Relaxed surfaces of BaSn5S6 (Pmn21)

Miller indices refer to the conventional cell with roughly a = 12.0 Å, b = 11.5 Å, c = 4.5 Å. A slab's termination, or an adsorbate's site, needn't be the most stable one. Unless it was free, the lattice is the bulk crystal's, which may come from another functional.

A (010) slab (2 Ba, 12 S and 10 Sn atoms), relaxed in r2SCAN+rVV10 with the first 12 atoms held:
24
Lattice="4.4403 0 0 0 12.14 0 0 0 24.9476" pbc="T T F"
S 1.906 2.101 10.713
S 1.906 10.039 10.713
S 2.017 6.07 10.995
Sn 3.715 4.032 11.067
Sn 3.715 8.108 11.067
Ba 4.083 0 11.324
Sn 0.68 6.07 13.657
Sn 0.609 2.063 13.977
Sn 0.609 10.077 13.977
S 2.28 0 14.208
S 2.314 4.02 14.197
S 2.314 8.12 14.197
Ba 1.924 6.07 8.009
Sn 1.472 1.963 8.164
Sn 1.472 10.177 8.164
S 4.197 0 8.294
S 4.136 4 8.499
S 4.136 8.14 8.499
S 0.095 6.07 16.365
S 0.086 2.027 16.48
S 0.086 10.113 16.48
Sn 2.816 0 16.77
Sn 2.814 4.122 16.752
Sn 2.814 8.018 16.752

A (110) slab (4 Ba, 24 S and 20 Sn atoms), relaxed in r2SCAN+rVV10 with the first 26 atoms held:
48
Lattice="4.4403 0 0 0 16.7088 0 0 0 33.2274" pbc="T T F"
S 4.126 13.069 12.285
S 1.906 15.938 12.601
Sn 2.829 7.8 12.774
Ba 1.863 11.122 13.285
S 2.28 3.158 13.697
S 0.094 6.227 13.959
Sn 3.715 14.779 14.185
Sn 0.609 1.501 14.947
S 4.126 10.016 15.172
S 2.017 13.249 15.533
Sn 2.9 5.109 15.76
Sn 1.495 8.369 16.241
S 2.314 0.23 16.452
S 0.094 3.248 16.776
Sn 3.715 11.818 16.986
Sn 0.68 15.078 17.467
S 4.237 6.938 17.694
S 1.906 10.171 18.055
Sn 2.829 1.977 18.281
Sn 1.495 5.408 19.042
S 2.314 13.96 19.269
S 0.06 0.32 19.531
Ba 4.083 9.065 19.943
Sn 0.609 12.387 20.453
S 4.126 4.249 20.626
S 1.906 7.118 20.943
S 2.393 8.622 8.04
Sn 1.884 0.482 8.212
Sn 0.55 7.216 9.195
S 4.267 15.821 9.268
S 1.872 2.389 9.717
Sn 2.492 10.344 9.709
Sn 1.453 14.265 10.706
S 2.365 6.124 10.954
S 0.128 9.194 11.047
Ba 4.058 1.235 11.478
Sn 0.679 4.48 12.069
Sn 2.899 15.707 21.158
Ba 1.838 2.243 21.75
S 2.348 10.993 22.181
S 0.145 14.063 22.273
Sn 3.673 5.922 22.521
S 4.092 1.089 23.511
Sn 0.271 9.843 23.518
S 2.047 4.366 23.959
Sn 2.77 12.971 24.033
Sn 4.104 2.996 25.016
S 0.173 11.565 25.187

A (311) slab (8 Ba, 48 S and 40 Sn atoms), relaxed in r2SCAN+rVV10 with the first 37 atoms held:
96
Lattice="12.3094 0 0 4.8052 17.3706 0 0 0 27.2789" pbc="T T F"
Sn 10.413 0.803 11.989
Sn 13.616 12.362 11.968
Ba 11.643 6.403 12.154
S 11.396 3.268 12.28
S 14.296 14.901 12.337
S 12.998 9.167 12.391
S 5.044 3.045 12.569
S 6.645 8.872 12.608
S 8.269 14.664 12.569
Sn 1.619 2.926 12.702
Sn 3.221 8.737 12.723
Sn 5.129 5.707 12.834
S 3.543 11.385 12.835
Sn 7.055 11.434 12.84
S 5.144 17.284 12.946
Sn 8.657 17.28 12.897
S 2.164 5.502 13.034
Ba 4.929 14.205 13.017
S 8.002 5.388 13.146
S 9.6 11.134 13.152
S 11.202 16.962 13.19
Sn 7.217 2.039 13.534
Sn 8.819 7.885 13.59
Sn 10.694 13.518 13.689
Sn 12.015 9.4 14.862
Sn 13.616 15.211 14.883
Ba 10.041 3.441 15.048
S 9.795 0.305 15.174
S 12.695 11.939 15.231
S 11.396 6.205 15.286
S 3.442 0.083 15.464
S 5.044 5.91 15.502
S 6.667 11.702 15.463
Sn 1.619 5.775 15.617
Sn 4.822 17.335 15.596
S 14.25 8.423 15.729
S 15.852 14.322 15.841
Sn 9.609 2.001 8.387
Ba 12.928 9.144 9.339
S 12.917 5.924 9.358
S 11.041 0.223 9.488
S 14.427 11.961 9.515
Sn 11.911 3.624 9.671
Sn 14.803 14.857 9.662
S 4.861 0.288 9.79
S 6.585 6.075 9.794
Sn 5.343 2.786 9.93
Sn 7.155 8.586 9.946
S 8.139 11.808 9.858
S 4.939 14.116 9.929
Sn 8.752 14.245 9.982
S 1.832 2.652 10.087
S 3.434 8.267 10.126
Ba 6.538 16.918 10.122
Sn 4.552 11.529 10.193
S 8.066 2.596 10.345
Sn 3.049 5.773 10.298
S 9.763 8.371 10.312
S 11.208 14.105 10.392
Sn 8.683 5.153 10.627
Sn 11.86 16.56 10.611
Sn 10.306 10.922 10.693
Sn 3.291 2.774 15.573
Sn 5.517 8.602 15.604
Sn 7.073 14.378 15.736
S 12.925 2.583 15.903
S 8.001 8.135 16.038
Ba 3.291 11.269 16.028
S 6.644 2.482 16.145
S 9.622 14.029 16.147
Sn 10.614 16.541 16.388
Sn 7.497 5.226 16.58
Sn 9.517 10.376 16.716
Sn 10.526 6.535 17.782
Sn 12.235 12.449 17.796
S 13.057 14.915 17.849
Sn 4.07 5.769 17.985
S 11.226 9.016 18.035
Ba 8.695 0.578 18.114
S 9.85 3.388 18.085
S 5.013 9.139 18.052
S 3.466 3.229 18.16
Sn 5.984 11.545 18.185
Sn 7.267 17.262 18.166
S 6.917 14.674 18.259
Sn 15.687 14.669 18.449
Sn 12.27 3.039 18.534
S 12.823 5.672 18.487
S 16.318 17.113 18.466
Sn 5.849 2.58 18.686
S 9.818 17.094 18.734
S 6.396 5.309 18.831
Ba 14.111 8.516 18.849
S 14.245 11.522 18.76
Sn 9.383 13.617 18.822
S 8.35 11.197 18.921
